Relaxed structures from a DFT study of F on O's site next to interstitial H in HfZrO4 (Pc); polar orthorhombic phase, Hf and Zr in alternate (001) planes, at a 3-fold site of O

They can include metastable forms, forms that only their symmetry keeps from distorting, and reference structures, such as a clean host or a free molecule. Many lattices were held, and may come from another functional. Learned potentials proposed many of the starting structures, and made any amorphous part.

A supercell with the defect (1 F, 1 H, 16 Hf, 63 O and 16 Zr atoms), relaxed in r2SCAN:
97
Lattice="10.5309 0 -0.0159 -0.0154 5.0511 10.1562 5.2654 -10.1022 -0.008" pbc="T T T"
Hf 10.715 -8.93 -0.012
Hf 8.096 -6.258 0.008
Hf 13.346 -6.231 -0.02
Hf 10.714 -3.881 -0.009
Hf 2.785 -1.163 0.011
Hf 8.103 -1.163 0.012
O 11.953 -5.249 1.247
O 4.054 -4.849 1.23
O 6.684 -0.193 1.24
O 4.039 0.196 1.24
O 9.327 0.181 1.249
O 6.679 -5.247 1.26
O 9.319 -4.865 1.253
O 1.403 -0.196 1.274
O 5.935 -7.937 1.823
O 11.207 -7.946 1.787
O 8.577 -7.216 1.825
O 13.861 -7.215 1.78
O 5.944 -2.901 1.802
O 11.206 -2.902 1.815
O 3.283 -2.152 1.834
O 8.586 -2.148 1.846
Zr 5.101 -6.209 2.522
Zr 10.369 -6.234 2.527
Zr 7.723 -3.867 2.521
Zr 13.007 -3.881 2.516
Zr 5.094 -1.222 2.483
Zr 10.374 -1.192 2.544
Zr 2.45 1.192 2.532
Zr 7.751 1.182 2.5
O 6.485 -5.24 3.817
O 11.745 -5.247 3.815
O 3.838 -4.874 3.816
O 9.118 -4.856 3.817
O 1.22 -0.182 3.826
O 6.49 -0.231 3.773
O 3.852 0.174 3.779
O 9.115 0.195 3.806
O 12.43 -7.92 4.249
O 9.761 -7.267 4.294
O 12.427 -2.855 4.349
O 7.163 -7.911 4.377
O 15.053 -7.234 4.375
O 7.173 -2.863 4.378
O 4.534 -2.192 4.354
O 9.8 -2.169 4.392
Hf 5.403 1.117 4.917
Hf 8.07 -6.221 5.064
Hf 13.298 -6.249 5.069
Hf 5.432 -3.876 5.073
Hf 10.705 -3.872 5.072
Hf 2.797 -1.175 5.062
Hf 8.064 -1.156 5.076
Hf 10.684 1.176 5.065
O 6.682 -5.236 6.337
O 11.957 -5.175 6.334
O 9.309 -4.853 6.343
O 14.58 -4.874 6.32
O 11.948 -0.186 6.323
O 6.644 -0.057 6.316
O 4.057 0.245 6.298
O 9.309 0.19 6.331
F 6.022 2.519 6.399
O 5.938 -2.854 6.887
O 11.202 -2.871 6.892
O 3.319 -2.137 6.878
O 8.544 -2.133 6.904
O 0.677 2.166 6.906
O 3.365 2.878 6.914
O 8.51 2.872 6.932
Zr 15.616 -6.236 7.599
Zr 7.705 -3.845 7.609
Zr 13.012 -3.847 7.598
Zr 10.363 -1.169 7.598
Zr 5.102 -1.124 7.602
Zr 2.455 1.177 7.611
Zr 10.304 -6.17 7.679
Zr 7.701 1.162 7.721
H 5.69 1.445 8.116
O 6.474 -5.256 8.882
O 11.764 -5.265 8.884
O 9.12 -4.852 8.866
O 14.384 -4.859 8.876
O 6.581 -0.397 8.936
O 11.747 -0.191 8.88
O 3.828 0.155 8.878
O 9.13 0.198 8.89
O 12.435 -2.875 9.434
O 4.534 -2.199 9.422
O 9.809 -2.191 9.431
O 9.824 2.873 9.45
O 7.206 -2.947 9.496
O 1.918 2.177 9.455
O 4.538 2.938 9.525
O 7.27 2.13 9.572
Hf 5.426 -3.875 10.145
Hf 5.46 1.156 10.051

A supercell with the defect (1 F, 1 H, 16 Hf, 63 O and 16 Zr atoms), relaxed in HSE06:
97
Lattice="10.5309 0 -0.0159 -0.0154 5.0511 10.1562 5.2654 -10.1022 -0.008" pbc="T T T"
Hf 5.442 -8.922 -0.001
Hf 10.716 -8.921 0
Hf 8.093 -6.262 0.016
Hf 13.347 -6.234 -0.012
Hf 10.714 -3.876 0
Hf 2.785 -1.169 0.022
Hf 8.102 -1.166 0.023
O 4.068 -4.861 1.235
O 6.7 -0.176 1.247
O 4.055 0.181 1.247
O 6.693 -5.234 1.27
O 11.965 -5.236 1.252
O 9.331 -4.877 1.259
O 1.418 -0.183 1.283
O 9.339 0.17 1.257
O 5.95 -7.921 1.811
O 11.221 -7.928 1.776
O 8.591 -7.235 1.813
O 13.874 -7.23 1.768
O 5.958 -2.881 1.783
O 11.219 -2.885 1.802
O 3.297 -2.169 1.822
O 8.6 -2.165 1.832
Zr 5.099 -6.209 2.53
Zr 10.364 -6.235 2.537
Zr 7.719 -3.863 2.53
Zr 13.004 -3.879 2.525
Zr 5.093 -1.226 2.493
Zr 2.448 1.196 2.543
Zr 7.749 1.187 2.512
Zr 10.371 -1.194 2.554
O 6.468 -5.226 3.82
O 11.731 -5.236 3.816
O 3.824 -4.885 3.816
O 9.103 -4.869 3.818
O 1.207 -0.171 3.83
O 6.473 -0.217 3.777
O 3.841 0.167 3.786
O 9.101 0.182 3.809
O 12.419 -7.911 4.245
O 9.753 -7.277 4.283
O 12.419 -2.845 4.334
O 4.526 -2.202 4.338
O 7.155 -7.899 4.362
O 15.044 -7.245 4.357
O 7.163 -2.851 4.361
O 9.791 -2.181 4.376
Hf 5.396 1.118 4.928
Hf 13.301 -6.252 5.076
Hf 8.067 -6.224 5.073
Hf 5.431 -3.87 5.083
Hf 10.707 -3.868 5.08
Hf 2.797 -1.18 5.072
Hf 8.065 -1.162 5.084
Hf 10.684 1.182 5.074
O 6.693 -5.222 6.343
O 11.971 -5.161 6.335
O 9.318 -4.858 6.349
O 14.592 -4.887 6.326
O 11.961 -0.173 6.331
O 6.655 -0.05 6.323
O 4.066 0.228 6.305
O 9.324 0.173 6.335
F 6.009 2.53 6.41
O 11.215 -2.853 6.877
O 5.952 -2.838 6.876
O 3.333 -2.155 6.865
O 8.557 -2.149 6.892
O 0.686 2.182 6.893
O 3.367 2.869 6.903
O 8.519 2.853 6.917
Zr 15.612 -6.239 7.61
Zr 7.703 -3.841 7.619
Zr 13.009 -3.843 7.607
Zr 10.361 -1.171 7.607
Zr 5.103 -1.127 7.613
Zr 2.454 1.182 7.62
Zr 10.292 -6.162 7.688
Zr 7.701 1.159 7.729
H 5.686 1.42 8.108
O 6.458 -5.246 8.885
O 11.743 -5.247 8.885
O 9.102 -4.863 8.868
O 14.367 -4.871 8.879
O 6.578 -0.394 8.947
O 11.735 -0.178 8.881
O 3.82 0.146 8.878
O 9.119 0.188 8.892
O 12.427 -2.861 9.418
O 4.528 -2.209 9.407
O 9.799 -2.201 9.416
O 1.909 2.187 9.441
O 9.816 2.863 9.436
O 7.198 -2.939 9.482
O 7.258 2.146 9.547
O 4.526 2.928 9.502
Hf 5.463 1.16 10.052

A supercell with the defect (1 F, 1 H, 16 Hf, 63 O and 16 Zr atoms), relaxed in PBEsol:
97
Lattice="10.5309 0 -0.0159 -0.0154 5.0511 10.1562 5.2654 -10.1022 -0.008" pbc="T T T"
Hf 10.716 -8.928 -0.009
Hf 8.106 -6.264 0.015
Hf 13.345 -6.236 -0.016
Hf 10.714 -3.881 -0.009
Hf 2.79 -1.165 0.004
Hf 8.098 -1.162 0.007
O 4.057 -4.851 1.241
O 6.687 -0.188 1.249
O 4.043 0.189 1.247
O 6.683 -5.243 1.273
O 11.953 -5.247 1.256
O 9.321 -4.868 1.264
O 1.404 -0.2 1.28
O 9.325 0.181 1.256
O 5.94 -7.934 1.819
O 11.214 -7.94 1.789
O 8.588 -7.226 1.832
O 13.865 -7.219 1.785
O 5.955 -2.888 1.782
O 11.213 -2.897 1.813
O 3.295 -2.161 1.82
O 8.592 -2.157 1.831
Zr 5.102 -6.208 2.524
Zr 10.369 -6.231 2.532
Zr 7.72 -3.866 2.522
Zr 13.008 -3.882 2.514
Zr 5.094 -1.22 2.484
Zr 10.371 -1.19 2.538
Zr 2.443 1.186 2.53
Zr 7.748 1.181 2.505
O 6.481 -5.235 3.823
O 11.747 -5.244 3.818
O 3.839 -4.87 3.821
O 9.117 -4.855 3.82
O 1.218 -0.183 3.83
O 6.489 -0.227 3.775
O 3.851 0.18 3.783
O 9.114 0.196 3.81
O 12.426 -7.92 4.261
O 9.768 -7.255 4.306
O 12.43 -2.855 4.343
O 4.534 -2.186 4.344
O 7.163 -7.91 4.366
O 15.054 -7.23 4.366
O 7.17 -2.861 4.368
O 9.798 -2.168 4.379
Hf 5.402 1.119 4.921
Hf 8.065 -6.218 5.064
Hf 13.304 -6.246 5.069
Hf 5.431 -3.87 5.077
Hf 10.707 -3.867 5.065
Hf 2.799 -1.172 5.065
Hf 8.066 -1.157 5.076
Hf 10.686 1.177 5.065
O 6.673 -5.231 6.345
O 11.946 -5.181 6.341
O 14.572 -4.87 6.328
O 9.296 -4.832 6.347
O 11.949 -0.181 6.332
O 6.645 -0.067 6.318
O 9.311 0.188 6.338
O 4.051 0.252 6.306
F 6.014 2.499 6.447
O 11.21 -2.863 6.883
O 5.941 -2.84 6.887
O 3.327 -2.136 6.877
O 8.552 -2.135 6.902
O 0.682 2.173 6.901
O 3.36 2.888 6.907
O 8.519 2.863 6.921
Zr 15.607 -6.236 7.598
Zr 7.691 -3.838 7.61
Zr 13.008 -3.843 7.596
Zr 10.362 -1.165 7.598
Zr 5.103 -1.099 7.609
Zr 2.454 1.185 7.612
Zr 10.291 -6.138 7.666
Zr 7.695 1.154 7.718
H 5.675 1.339 8.093
O 6.468 -5.258 8.884
O 11.755 -5.256 8.887
O 14.377 -4.859 8.878
O 9.115 -4.845 8.871
O 11.744 -0.189 8.884
O 3.818 0.153 8.887
O 9.129 0.197 8.896
O 6.591 -0.42 8.956
O 12.436 -2.876 9.427
O 4.535 -2.196 9.421
O 9.813 -2.19 9.425
O 1.913 2.177 9.448
O 9.817 2.872 9.441
O 7.211 -2.956 9.499
O 7.248 2.141 9.533
O 4.532 2.922 9.48
Hf 5.461 1.145 10.048
Hf 5.425 -3.874 10.143

A supercell with the defect (1 F, 1 H, 16 Hf, 63 O and 16 Zr atoms), relaxed in RPBE:
97
Lattice="10.5309 0 -0.0159 -0.0154 5.0511 10.1562 5.2654 -10.1022 -0.008" pbc="T T T"
Hf 8.099 -6.26 0.001
Hf 2.785 -1.164 0
Hf 8.102 -1.162 0
O 11.936 -5.264 1.244
O 4.038 -4.837 1.229
O 6.667 -0.208 1.238
O 4.022 0.208 1.238
O 9.312 0.192 1.245
O 6.662 -5.261 1.254
O 9.303 -4.852 1.252
O 1.387 -0.212 1.27
O 11.193 -7.96 1.808
O 5.922 -7.95 1.841
O 8.565 -7.205 1.845
O 13.85 -7.205 1.799
O 5.932 -2.915 1.824
O 11.194 -2.915 1.836
O 3.273 -2.146 1.849
O 8.573 -2.138 1.866
Zr 5.097 -6.206 2.513
Zr 10.364 -6.229 2.517
Zr 7.72 -3.872 2.509
Zr 13.003 -3.889 2.505
Zr 5.09 -1.219 2.474
Zr 10.368 -1.189 2.534
Zr 2.444 1.185 2.519
Zr 7.746 1.178 2.488
O 6.497 -5.257 3.807
O 11.756 -5.263 3.807
O 3.849 -4.859 3.807
O 9.13 -4.841 3.808
O 1.229 -0.197 3.816
O 6.501 -0.25 3.764
O 3.857 0.184 3.765
O 9.124 0.21 3.797
O 12.451 -7.941 4.26
O 9.777 -7.249 4.304
O 15.072 -7.211 4.39
O 7.193 -2.886 4.394
O 12.447 -2.877 4.363
O 4.554 -2.169 4.369
O 9.818 -2.147 4.407
O 1.916 2.169 4.397
Hf 5.406 1.115 4.903
Hf 8.07 -6.221 5.054
Hf 13.3 -6.247 5.062
Hf 5.433 -3.878 5.062
Hf 10.705 -3.872 5.062
Hf 2.797 -1.175 5.053
Hf 8.063 -1.155 5.069
Hf 10.684 1.175 5.056
O 6.667 -5.25 6.334
O 11.94 -5.184 6.334
O 14.564 -4.859 6.316
O 9.292 -4.838 6.34
O 11.933 -0.198 6.319
O 6.63 -0.069 6.314
O 9.291 0.207 6.331
O 4.044 0.262 6.295
F 6.025 2.509 6.412
O 5.927 -2.865 6.905
O 11.191 -2.88 6.913
O 3.309 -2.124 6.897
O 8.534 -2.122 6.923
O 0.669 2.156 6.924
O 3.358 2.888 6.932
O 8.507 2.883 6.954
Zr 15.613 -6.232 7.586
Zr 7.701 -3.847 7.597
Zr 13.009 -3.847 7.588
Zr 10.358 -1.162 7.586
Zr 5.101 -1.117 7.59
Zr 2.453 1.173 7.599
Zr 10.303 -6.159 7.669
Zr 7.694 1.163 7.714
H 5.692 1.44 8.116
O 6.486 -5.27 8.87
O 11.777 -5.282 8.876
O 9.132 -4.834 8.858
O 14.394 -4.845 8.865
O 6.587 -0.411 8.922
O 11.756 -0.206 8.87
O 3.834 0.167 8.869
O 9.138 0.211 8.881
O 12.454 -2.9 9.45
O 4.551 -2.179 9.435
O 9.83 -2.17 9.446
O 7.225 -2.967 9.51
O 1.937 2.154 9.469
O 9.843 2.894 9.464
O 4.558 2.954 9.533
O 7.285 2.107 9.586
Hf 5.458 1.152 10.046
Hf 5.424 -3.877 10.134
Hf 10.699 -3.882 10.136
Hf 13.329 -1.181 10.126
Hf 10.699 1.169 10.138
